Relaxed structures from a DFT study of an O vacancy near the interface of amorphous HfO2 on amorphous InGa3Zn2O8

They can include metastable forms and reference structures, such as a clean host or a free molecule. Learned potentials proposed many of the starting structures, and made any amorphous part.

A periodic cell (Ga30Hf40In10O159Zn20, charge +2), relaxed in HSE06:
259
Lattice="11 0 0 0 11 0 0 0 25.96" pbc="T T T"
O 6.171 8.368 0.005
O 0.492 1.598 0.538
Ga 1.812 9.508 0.579
Ga 1.06 4.343 0.693
O 4.571 10.96 0.667
O 0.759 6.157 0.825
In 9.393 2.497 0.916
O 4.3 5.83 0.928
O 3.366 8.499 0.914
O 0.225 8.568 0.906
Zn 4.853 1.898 1.013
O 7.893 9.658 1.311
Zn 7.332 0.54 1.687
Zn 7.079 7.859 1.691
O 7.203 5.876 1.789
In 9.892 9.91 1.841
Ga 4.569 9.735 2.039
O 1.241 10.543 2.037
Zn 5.58 4.705 2.113
Ga 1.478 1.457 2.152
O 6.066 2.818 2.216
O 3.293 1.889 2.282
Ga 0.224 7.104 2.339
O 9.313 0.905 2.421
O 1.141 3.452 2.391
O 9.321 7.501 2.415
O 8.853 3.697 2.577
In 3.436 6.87 2.57
Ga 8.8 5.53 2.833
O 5.266 8.088 2.857
O 5.943 0.039 2.983
O 1.666 7.888 3.117
O 10.66 5.683 3.41
Zn 3.125 3.388 3.524
O 4.214 5.036 3.54
Zn 7.423 2.869 3.602
O 3.513 10.069 3.551
Ga 1.648 9.746 3.717
Zn 4.221 0.872 3.783
O 10.242 9.717 3.943
Ga 0.446 4.18 3.993
O 1.18 0.967 4.065
In 10.101 0.897 4.48
O 8.249 6.101 4.505
Ga 6.841 10.693 4.536
In 9.055 8.049 4.552
Ga 5.429 7.978 4.734
O 7.116 8.918 4.73
O 8.057 1.057 4.948
O 2.019 4.432 4.896
O 3.461 7.13 4.878
O 10.409 3.046 4.997
O 3.666 2.107 5.141
O 6.599 3.624 5.136
Ga 3.594 5.341 5.354
O 1.62 9.452 5.553
Ga 7.16 5.239 5.672
O 5.799 6.472 5.715
O 5.838 0.373 5.915
In 1.894 1.337 6.045
Zn 5.048 2.973 6.212
Ga 2.79 8.23 6.185
O 4.621 8.802 6.373
O 10.822 0.414 6.529
O 9.816 7.961 6.451
Zn 0.027 9.422 6.71
Ga 7.481 1.24 6.774
Ga 10.473 3.488 6.79
O 4.157 4.614 6.933
Ga 4.791 10.491 7.13
O 10.544 5.231 7.273
O 3.057 0.101 7.359
O 1.04 2.687 7.361
O 7.92 5.281 7.355
Zn 5.695 7.312 7.45
O 9.087 2.423 7.528
O 6.317 2.404 7.587
Ga 9.136 6.707 7.634
O 2.086 7.509 7.697
O 8.338 10.854 7.725
O 7.461 7.776 8.122
Ga 9.928 0.749 8.178
Zn 0.939 5.975 8.274
O 0.455 9.875 8.647
O 5.85 10.525 8.586
In 7.693 3.683 8.728
Ga 7.485 9.505 8.818
Ga 4.215 4.725 8.865
O 4.578 6.737 8.915
Ga 2.238 10.427 8.903
Zn 1.789 2.726 9.06
Zn 5.498 1.607 9.215
O 3.783 2.914 9.163
O 10.233 6.965 9.212
Ga 2.883 7.469 9.451
O 3.51 9.263 9.531
O 6.008 4.689 9.631
O 2.395 5.526 9.584
O 1.972 0.842 9.987
O 9.932 1.063 10.007
Ga 10.75 8.763 10.005
O 7.208 2.112 10.092
O 8.963 9.407 10.081
In 6.31 6.69 10.245
O 6.431 8.879 10.427
O 8.877 4.217 10.458
O 1.387 7.904 10.588
Ga 9.576 5.919 10.677
Ga 4.888 9.939 10.692
O 4.855 0.752 10.788
O 1.124 3.214 10.781
Ga 8.338 0.986 11
Zn 0.497 0.49 11.141
O 8.168 6.934 11.109
In 3.344 2.042 11.225
Ga 1.851 4.872 11.414
Zn 7.286 3.516 11.613
Ga 7.96 8.873 11.631
O 3.543 4.071 11.67
O 10.982 5.383 11.697
O 0.078 9.627 11.818
O 5.085 6.703 11.906
In 10.314 3.174 12.053
O 7.693 10.732 12.17
O 4.532 9.406 12.383
O 8.409 2.125 12.496
Ga 4.742 5.075 12.543
Ga 1.146 8.063 12.483
O 0.03 1.308 12.838
O 2.103 6.344 12.808
O 2.846 0.987 12.929
O 6.216 4.111 13.004
Zn 5.712 8.105 13.194
O 7.612 8.289 13.309
O 1.279 3.76 13.361
O 10.605 7.45 13.416
Zn 10.377 10.427 13.451
Zn 3.443 10.236 13.624
O 9.7 4.225 13.8
Hf 0.237 5.554 13.881
O 2.128 8.631 14.027
Hf 7.42 0.805 14.082
Hf 1.611 1.99 14.105
O 4.27 5.236 14.371
Zn 8.935 7.548 14.488
O 5.747 2.007 14.715
Hf 3.182 6.934 14.689
O 8.901 10.664 14.716
O 4.928 7.931 14.951
Hf 5.673 3.987 15.066
O 0.454 10.674 15.07
O 8.513 2.116 15.327
O 6.118 10.599 15.262
O 1.651 5.711 15.365
O 3.091 2.489 15.493
O 3.258 10.603 15.521
O 7.271 5.024 15.626
O 10.061 5.937 15.624
O 0.497 2.054 15.796
Hf 9.097 4.091 15.792
Hf 9.94 0.794 16.111
Hf 4.601 0.958 16.104
O 7.957 7.896 16.105
Hf 1.563 9.425 16.15
Hf 6.159 8.829 16.405
O 2.744 7.689 16.576
O 10.997 8.068 16.721
O 10.939 4.048 17.014
O 5.382 3.886 17.053
Hf 0.651 6.153 17.078
Hf 1.836 2.93 17.161
O 5.492 7.131 17.536
O 10.04 10.338 17.524
O 5.931 1.147 17.622
O 8.437 4.202 17.716
Hf 9.116 8.437 17.716
Hf 6.836 5.549 17.807
O 3.468 1.789 17.88
O 9.519 1.776 17.903
O 7.45 9.618 17.912
O 4.915 9.659 17.895
O 2.053 10.102 17.899
O 2.151 4.756 18.02
Hf 3.706 8.003 18.406
O 1.022 1.8 18.633
O 8.243 6.768 18.643
Hf 5.263 2.773 18.802
Hf 10.06 3.575 18.889
O 10.751 5.656 18.917
O 1.654 7.407 18.924
Hf 6.354 10.851 19.186
Hf 10.012 0.367 19.276
Hf 2.598 0.461 19.321
O 6.058 4.691 19.434
O 10.113 8.32 19.512
O 3.84 6.409 19.672
O 6.882 2.02 19.818
Hf 1.756 5.529 19.91
O 4.573 0.867 19.991
O 3.237 9.348 20.035
O 8.31 10.702 20.12
O 8.838 4.454 20.246
O 0.701 10.698 20.197
O 4.122 3.374 20.39
Hf 9.438 6.422 20.436
Hf 0.956 8.668 20.407
O 9.818 2.014 20.518
O 0.674 3.856 20.46
O 6.068 9.618 20.888
Hf 4.726 5.242 21.13
O 2.29 1.529 21.186
O 0.414 6.724 21.234
Hf 7.626 3.186 21.281
O 7.932 7.519 21.277
Hf 0.502 2.24 21.617
O 2.666 5.505 21.717
Hf 7.98 9.474 21.736
Hf 4.292 8.939 21.832
Hf 4.196 1.903 21.916
O 10.15 9.177 21.894
O 6.575 4.789 22
O 2.255 8.383 22.047
O 5.235 7.065 22.092
O 6.2 2.064 22.478
O 9.021 5.607 22.491
O 4.212 10.846 22.489
O 4.204 3.87 22.847
Hf 7.2 6.521 22.939
O 8.651 2.791 22.992
Hf 1.683 6.696 23.012
O 0.423 0.713 23.263
O 0.435 3.193 23.399
O 8.562 10.674 23.358
O 7.16 8.526 23.482
Hf 10.526 9.97 23.59
O 3.292 1.667 23.964
Hf 9.689 4.363 23.975
O 0.221 5.804 24.093
O 4.125 8.845 24.054
O 0.689 8.305 24.154
Hf 7.093 2.051 24.322
O 3.137 6.183 24.381
O 6.129 0.171 24.54
Hf 4.096 10.815 24.529
O 5.801 5.814 24.646
Hf 1.421 1.812 24.699
Hf 4.112 4.311 24.692
O 8.719 6.301 24.915
O 9.467 9.089 25.149
Hf 7.514 9.751 25.07
O 8.067 3.657 25.247
O 2.081 10.735 25.223
O 5.441 2.89 25.336
Hf 10.492 7.224 25.345
Hf 4.54 7.347 25.367
O 2.376 3.585 25.603
O 8.114 1.044 25.905
O 10.457 3.956 25.891
Zn 7.307 5.309 25.881

A periodic cell (Ga30Hf40In10O159Zn20, charge +2), relaxed in HSE06:
259
Lattice="11 0 0 0 11 0 0 0 25.96" pbc="T T T"
Ga 1.679 9.44 0.53
O 0.461 1.402 0.55
O 4.497 10.919 0.632
Ga 1.225 4.21 0.822
O 4.392 5.719 0.768
O 9.935 6.063 0.824
O 0.121 8.406 0.776
In 9.485 2.403 0.945
O 3.284 8.477 0.857
Zn 4.78 1.863 1.001
O 7.791 9.827 1.18
O 1.654 5.868 1.329
O 7.145 5.822 1.618
Zn 7.255 0.682 1.705
Zn 7.045 7.902 1.713
Ga 4.463 9.692 2.046
In 9.759 9.755 1.955
O 1.087 10.409 2.021
O 6.196 2.641 2.099
Zn 5.617 4.618 2.052
Ga 0.272 6.901 2.058
Ga 1.412 1.302 2.185
O 3.225 1.829 2.261
O 9.238 0.847 2.443
O 0.965 3.266 2.432
O 8.926 3.691 2.496
Ga 8.837 5.588 2.505
In 3.274 6.685 2.454
O 8.933 7.798 2.498
O 5.171 8.014 2.768
O 1.543 7.851 3.043
O 5.835 10.958 2.982
O 4.197 4.914 3.45
O 10.574 5.8 3.402
Zn 7.515 2.909 3.547
Zn 3.003 3.31 3.523
O 3.375 10.024 3.519
Ga 1.493 9.6 3.717
Zn 4.137 0.788 3.795
Ga 0.301 4.224 3.941
O 10.257 9.687 4.046
O 1.127 0.888 4.072
O 8.165 5.981 4.299
In 10.052 0.849 4.485
Ga 6.761 10.613 4.518
Ga 5.34 7.881 4.646
In 8.973 7.927 4.556
O 1.936 4.446 4.795
O 3.412 7.058 4.805
O 7.006 8.839 4.75
O 8.01 0.942 4.959
O 10.327 3.039 4.971
O 3.602 2.066 5.117
O 6.576 3.531 5.064
Ga 3.563 5.27 5.274
Ga 7.144 5.174 5.537
O 5.75 6.382 5.64
O 1.583 9.38 5.576
O 5.769 0.309 5.912
In 1.848 1.258 6.03
Ga 2.739 8.128 6.148
Zn 5.023 2.914 6.151
O 4.558 8.709 6.353
O 10.782 0.378 6.541
O 9.716 7.907 6.458
Ga 7.411 1.157 6.748
Zn 10.951 9.372 6.651
Ga 10.436 3.435 6.762
O 4.105 4.549 6.875
Ga 4.734 10.395 7.11
O 3.022 0.06 7.35
O 1.026 2.666 7.314
O 7.868 5.229 7.256
O 10.489 5.167 7.295
Zn 5.663 7.229 7.368
O 9.052 2.373 7.512
O 6.275 2.355 7.554
Ga 9.092 6.623 7.621
O 2.05 7.417 7.677
O 8.279 10.799 7.738
Ga 9.871 0.704 8.165
O 7.387 7.68 8.181
Zn 0.905 5.91 8.261
O 0.408 9.816 8.62
O 5.785 10.451 8.581
In 7.667 3.644 8.659
Ga 4.206 4.692 8.809
Ga 7.44 9.446 8.815
O 4.551 6.676 8.869
Ga 2.184 10.373 8.868
Zn 1.76 2.693 9.017
Zn 5.452 1.576 9.182
O 3.756 2.897 9.152
O 10.191 6.919 9.199
Ga 2.85 7.413 9.421
O 3.46 9.207 9.499
O 6.007 4.651 9.606
O 2.363 5.489 9.588
O 1.937 0.8 9.948
O 9.887 1.031 9.99
Ga 10.718 8.713 9.976
O 7.169 2.09 10.061
O 8.94 9.356 10.074
In 6.309 6.675 10.179
O 8.857 4.192 10.416
O 6.412 8.865 10.439
O 1.343 7.865 10.575
Ga 4.847 9.913 10.629
Ga 9.546 5.895 10.666
O 4.816 0.728 10.765
O 1.116 3.173 10.755
Ga 8.302 0.987 10.988
Zn 0.457 0.469 11.095
O 8.139 6.898 11.137
In 3.294 2.016 11.193
Ga 1.836 4.827 11.396
Zn 7.229 3.527 11.524
Ga 7.944 8.858 11.624
O 3.529 4.035 11.691
O 10.954 5.341 11.691
O 5.067 6.682 11.849
O 0.067 9.618 11.826
In 10.268 3.186 12.032
O 7.705 10.73 12.178
O 4.47 9.368 12.321
O 8.354 2.15 12.479
Ga 4.731 5.066 12.516
Ga 1.125 8.059 12.463
O 10.973 1.317 12.781
O 2.096 6.338 12.804
O 2.803 0.974 12.912
O 6.257 4.166 12.978
Zn 5.673 8.09 13.126
O 1.26 3.739 13.323
O 7.569 8.299 13.305
O 10.588 7.417 13.392
Zn 10.384 10.458 13.437
Zn 3.44 10.244 13.571
O 9.701 4.221 13.848
Hf 0.248 5.533 13.867
O 2.096 8.637 14.026
Hf 7.422 0.84 14.059
Hf 1.536 1.952 14.08
O 4.316 5.25 14.371
Zn 8.913 7.515 14.419
O 5.727 2.059 14.693
Hf 3.181 6.934 14.659
O 8.936 10.727 14.71
O 4.917 7.954 14.916
Hf 5.779 4.043 15.019
O 0.548 10.862 15.036
O 6.121 10.642 15.217
O 8.455 2.171 15.344
O 1.683 5.677 15.347
O 3.004 2.425 15.484
O 3.326 10.574 15.486
O 10.115 5.955 15.642
O 0.361 2.264 15.729
O 7.359 5.066 15.658
Hf 9.183 4.102 15.853
O 7.963 7.949 16.039
Hf 9.936 0.9 16.088
Hf 4.589 1.005 16.066
Hf 1.596 9.497 16.094
Hf 6.156 8.875 16.339
O 2.717 7.689 16.558
O 0.023 8.154 16.637
O 5.439 3.97 17.037
Hf 0.727 6.245 17.038
Hf 1.822 3.006 17.131
O 10.97 4.122 17.102
O 5.502 7.168 17.505
O 10.093 10.436 17.475
O 5.931 1.195 17.579
Hf 9.141 8.569 17.578
O 8.479 4.323 17.815
Hf 6.818 5.582 17.774
O 7.483 9.731 17.799
O 3.495 1.882 17.865
O 9.525 1.875 17.896
O 4.942 9.681 17.872
O 2.112 10.138 17.857
O 2.199 4.827 17.999
Hf 3.717 8.044 18.378
O 1.045 1.819 18.562
O 8.229 6.928 18.583
Hf 5.288 2.809 18.775
Hf 10.085 3.665 18.949
O 10.797 5.751 18.868
O 1.674 7.489 18.91
Hf 6.378 10.889 19.141
Hf 10.022 0.437 19.247
Hf 2.644 0.522 19.271
O 10.138 8.482 19.407
O 6.131 4.716 19.457
O 3.853 6.427 19.641
O 6.931 2.095 19.769
Hf 1.771 5.605 19.889
O 4.626 0.907 19.955
O 3.238 9.408 20.018
O 8.32 10.746 20.081
Hf 9.476 6.646 20.179
O 0.732 10.799 20.16
O 4.17 3.408 20.394
O 0.737 3.886 20.383
Hf 1.004 8.774 20.396
O 9.839 2.09 20.496
O 8.991 4.655 20.489
O 6.108 9.588 20.794
O 2.355 1.568 21.132
Hf 4.705 5.26 21.129
Hf 7.594 3.308 21.236
O 0.386 6.827 21.189
O 8.207 7.465 21.541
Hf 0.565 2.254 21.564
O 2.65 5.579 21.703
Hf 8.012 9.528 21.728
Hf 4.303 9.037 21.813
O 10.218 9.322 21.835
Hf 4.219 1.963 21.954
O 6.644 4.959 21.986
O 5.139 7.127 22.041
O 2.252 8.458 22.036
O 6.247 2.18 22.442
O 4.27 10.91 22.473
O 4.226 3.937 22.868
O 8.64 3.013 22.971
Hf 6.924 6.72 22.985
Hf 1.651 6.782 23.013
O 0.379 0.792 23.236
O 0.515 3.258 23.284
O 8.553 10.739 23.285
O 6.927 8.739 23.363
Hf 10.528 10.023 23.578
O 3.217 1.66 23.921
O 0.086 5.841 23.965
O 4.091 8.873 24.023
Hf 9.81 4.246 24.104
O 0.617 8.324 24.134
O 8.557 6.118 24.26
Hf 7.081 2.149 24.353
O 3.075 6.235 24.372
O 6.039 0.332 24.524
Hf 4.003 10.833 24.532
O 5.761 5.891 24.561
Hf 1.348 1.869 24.732
Hf 4.103 4.399 24.758
O 9.267 9.015 24.954
Hf 7.412 9.912 25.064
Hf 10.173 7.238 25.174
O 1.992 10.692 25.173
O 5.479 2.99 25.343
O 8.235 3.636 25.384
Hf 4.48 7.406 25.414
O 2.493 3.47 25.659
O 10.818 3.607 25.711
Zn 7.303 5.308 25.742
O 8.142 1.048 25.779
O 6.184 8.356 25.891

A periodic cell (Ga30Hf40In10O159Zn20, charge +1, net moment 1 μB), relaxed in HSE06:
259
Lattice="11 0 0 0 11 0 0 0 25.96" pbc="T T T"
O 5.97 8.625 0.243
O 0.519 1.369 0.57
Ga 1.802 9.533 0.561
O 4.42 10.937 0.647
O 4.426 5.629 0.714
Ga 1.093 4.374 0.751
O 0.34 6.04 0.792
O 3.285 8.418 0.81
In 9.501 2.436 0.931
O 0.23 8.544 0.894
Zn 4.864 1.83 0.991
O 8.009 9.684 1.237
Zn 7.474 7.724 1.35
Zn 7.393 0.576 1.706
O 7.238 5.756 1.813
Ga 4.748 9.496 1.856
In 9.952 9.895 1.935
Zn 5.683 4.589 2.096
O 1.276 10.451 2.129
Ga 1.474 1.393 2.188
O 6.171 2.639 2.177
O 3.289 1.859 2.251
O 1.02 3.36 2.342
O 9.327 0.901 2.428
Ga 0.176 7.033 2.361
In 3.336 6.565 2.451
O 9.315 7.514 2.532
O 8.909 3.631 2.557
O 5.101 7.826 2.806
Ga 8.803 5.457 2.873
O 5.994 10.892 2.891
O 1.62 7.794 3.121
Zn 3.185 3.297 3.525
O 10.648 5.619 3.457
O 3.66 9.931 3.464
Zn 7.5 2.773 3.609
O 4.352 4.867 3.574
Zn 4.253 0.748 3.653
Ga 1.871 9.545 3.673
Ga 0.453 4.101 3.979
O 1.149 1.058 4.069
O 10.013 9.752 4.055
In 10.09 0.875 4.504
Ga 6.816 10.587 4.495
O 8.251 6.016 4.551
Ga 5.293 7.843 4.634
In 8.931 8.013 4.588
O 6.975 8.806 4.744
O 8.02 0.987 4.922
O 2.055 4.275 4.866
O 3.369 6.997 4.922
O 10.348 3.034 5.003
O 3.731 1.963 5.081
O 6.652 3.519 5.141
Ga 3.628 5.232 5.338
O 1.637 9.397 5.511
Ga 7.116 5.169 5.664
O 5.734 6.378 5.695
O 5.843 0.276 5.903
In 1.921 1.341 6.004
Zn 5.069 2.868 6.151
Ga 2.733 8.119 6.207
O 4.549 8.719 6.372
O 10.826 0.389 6.538
O 9.76 7.93 6.472
Zn 10.987 9.403 6.605
Ga 7.448 1.159 6.737
Ga 10.455 3.439 6.788
O 4.157 4.483 6.93
Ga 4.752 10.414 7.088
O 3.038 0.079 7.347
O 1.054 2.678 7.332
O 10.505 5.173 7.314
O 7.873 5.239 7.36
Zn 5.653 7.29 7.389
O 9.078 2.364 7.529
O 6.301 2.327 7.577
Ga 9.116 6.64 7.623
O 2.01 7.468 7.736
O 8.311 10.794 7.722
Ga 9.91 0.68 8.171
O 7.396 7.708 8.167
Zn 0.902 5.918 8.306
O 0.409 9.848 8.621
O 5.794 10.462 8.572
In 7.684 3.617 8.691
Ga 4.227 4.669 8.84
Ga 7.447 9.462 8.811
O 4.548 6.67 8.877
Ga 2.198 10.385 8.864
Zn 1.772 2.684 9.041
Zn 5.469 1.54 9.191
O 3.769 2.876 9.193
O 10.195 6.93 9.214
Ga 2.856 7.416 9.456
O 3.466 9.215 9.517
O 2.368 5.49 9.61
O 6.011 4.635 9.65
O 1.957 0.797 9.967
O 9.899 1.026 9.999
Ga 10.722 8.731 9.976
O 7.18 2.068 10.076
O 8.937 9.364 10.077
In 6.308 6.673 10.176
O 8.863 4.182 10.444
O 6.41 8.866 10.437
O 1.344 7.881 10.589
Ga 9.542 5.894 10.67
Ga 4.847 9.904 10.655
O 4.843 0.718 10.795
O 1.093 3.175 10.759
Ga 8.317 0.968 11.001
Zn 0.473 0.476 11.11
O 8.134 6.897 11.127
In 3.322 2.006 11.213
Ga 1.824 4.817 11.413
Zn 7.213 3.509 11.534
Ga 7.939 8.848 11.627
O 3.515 4.03 11.707
O 10.952 5.354 11.692
O 5.055 6.695 11.839
O 0.056 9.625 11.828
In 10.255 3.183 12.031
O 7.71 10.713 12.187
O 4.469 9.368 12.347
O 8.338 2.135 12.49
Ga 4.718 5.08 12.508
Ga 1.108 8.064 12.472
O 10.96 1.319 12.788
O 2.083 6.345 12.812
O 2.79 0.969 12.918
O 6.229 4.163 12.966
Zn 5.668 8.081 13.146
O 1.244 3.743 13.325
O 7.565 8.275 13.304
O 10.57 7.426 13.392
Zn 10.358 10.458 13.439
Zn 3.437 10.242 13.599
O 9.68 4.221 13.831
Hf 0.223 5.539 13.864
O 2.079 8.646 14.031
Hf 7.401 0.835 14.065
Hf 1.526 1.956 14.087
O 4.289 5.262 14.358
Zn 8.893 7.5 14.448
O 5.703 2.049 14.677
Hf 3.154 6.938 14.669
O 8.913 10.72 14.718
O 4.888 7.964 14.923
Hf 5.736 4.036 15.01
O 0.524 10.855 15.032
O 6.099 10.645 15.23
O 8.435 2.166 15.337
O 1.644 5.686 15.347
O 2.987 2.441 15.488
O 3.3 10.591 15.505
O 7.314 5.073 15.619
O 10.065 5.963 15.624
O 0.354 2.248 15.734
Hf 9.132 4.107 15.836
Hf 9.916 0.894 16.092
Hf 4.575 1.018 16.083
O 7.916 7.95 16.051
Hf 1.56 9.491 16.099
Hf 6.12 8.886 16.366
O 2.679 7.694 16.558
O 10.982 8.151 16.627
O 5.391 3.94 16.997
Hf 0.672 6.239 17.041
Hf 1.79 2.998 17.141
O 10.921 4.119 17.084
O 5.447 7.191 17.503
O 10.075 10.427 17.475
O 5.925 1.207 17.592
Hf 9.105 8.557 17.597
Hf 6.777 5.612 17.748
O 8.414 4.302 17.775
O 7.452 9.723 17.827
O 3.473 1.88 17.866
O 9.494 1.864 17.889
O 4.914 9.706 17.897
O 2.102 10.108 17.861
O 2.146 4.832 17.988
Hf 3.652 8.075 18.385
O 1.026 1.776 18.547
O 8.21 6.897 18.559
Hf 5.259 2.832 18.778
Hf 10.015 3.668 18.932
O 10.731 5.758 18.859
O 1.606 7.504 18.908
Hf 10.005 0.433 19.247
Hf 6.349 10.908 19.168
Hf 2.638 0.503 19.28
O 6.006 4.778 19.367
O 10.098 8.461 19.412
O 3.767 6.455 19.627
O 6.9 2.133 19.793
Hf 1.712 5.618 19.88
O 4.61 0.917 19.953
O 3.207 9.43 20.025
O 8.298 10.765 20.092
Hf 9.413 6.629 20.225
O 0.709 10.79 20.175
O 0.7 3.88 20.326
O 4.139 3.407 20.4
O 8.916 4.626 20.438
Hf 0.941 8.761 20.42
O 9.829 2.087 20.473
O 6.077 9.661 20.871
O 2.348 1.562 21.124
Hf 4.642 5.285 21.109
O 0.325 6.8 21.202
Hf 7.582 3.272 21.294
O 8.027 7.562 21.346
Hf 0.565 2.26 21.529
O 2.59 5.546 21.692
Hf 4.265 9.034 21.821
O 10.169 9.312 21.829
Hf 7.992 9.559 21.751
O 6.521 4.883 21.896
Hf 4.194 1.999 21.978
O 5.13 7.142 22
O 2.24 8.402 22.012
O 6.207 2.147 22.486
O 4.215 10.936 22.486
O 4.203 3.965 22.886
Hf 6.994 6.635 22.912
O 8.654 2.803 22.959
Hf 1.61 6.732 23.03
O 0.387 0.875 23.245
O 0.575 3.326 23.2
O 8.668 5.672 23.276
O 8.551 10.759 23.312
O 7.105 8.627 23.513
Hf 10.595 10.073 23.559
Hf 9.801 4.213 23.948
O 3.238 1.719 23.987
O 0.647 8.351 24.05
O 4.152 8.888 24.004
O 0.11 5.859 24.108
Hf 7.104 2.098 24.358
O 3.1 6.26 24.373
Hf 4.04 10.857 24.543
O 6.109 0.257 24.572
O 5.872 5.975 24.593
Hf 1.345 1.94 24.742
Hf 4.119 4.393 24.799
O 9.561 9.335 25.106
Hf 7.56 9.866 25.09
O 2.002 10.69 25.118
O 5.494 2.958 25.343
O 8.242 3.676 25.327
Hf 10.394 7.354 25.346
Hf 4.524 7.42 25.368
O 10.791 3.524 25.637
O 2.423 3.628 25.648
O 8.502 6.97 25.704
Zn 7.414 5.35 25.807
O 8.143 1.049 25.86
